Relaxed crystal structures

Ag2VO(P2O7) (P21/c), relaxed in r2SCAN+U:
{"group": "P2_1/c", "cell": {"a": 7.669, "b": 13.746, "c": 6.278, "beta": 99.32}, "sites": [["Ag", "4e", 0.0323, 0.1448, 0.4246], ["Ag", "4e", 0.45, 0.2096, 0.3507], ["V", "4e", 0.2752, 0.5776, 0.7341], ["P", "4e", 0.1381, 0.1265, 0.965], ["P", "4e", 0.328, 0.5209, 0.2509], ["O", "4e", 0.0366, 0.6405, 0.6873], ["O", "4e", 0.1307, 0.0531, 0.1436], ["O", "4e", 0.2157, 0.2235, 0.0487], ["O", "4e", 0.2175, 0.5415, 0.0301], ["O", "4e", 0.2781, 0.5911, 0.4179], ["O", "4e", 0.2766, 0.0866, 0.8161], ["O", "4e", 0.3954, 0.6728, 0.8174], ["O", "4e", 0.4759, 0.0195, 0.2589]]}

V2O(PO4) (C2/c), relaxed in PBE0:
{"group": "C2/c", "cell": {"a": 7.55, "b": 7.642, "c": 7.214, "beta": 121.16}, "sites": [["V", "4b", 0, 0.5, 0], ["V", "4c", 0.25, 0.25, 0], ["P", "4e", 0, 0.1258, 0.25], ["O", "4e", 0, 0.6022, 0.25], ["O", "8f", 0.031, 0.2424, 0.0969], ["O", "8f", 0.8108, 0.0051, 0.1327]]}
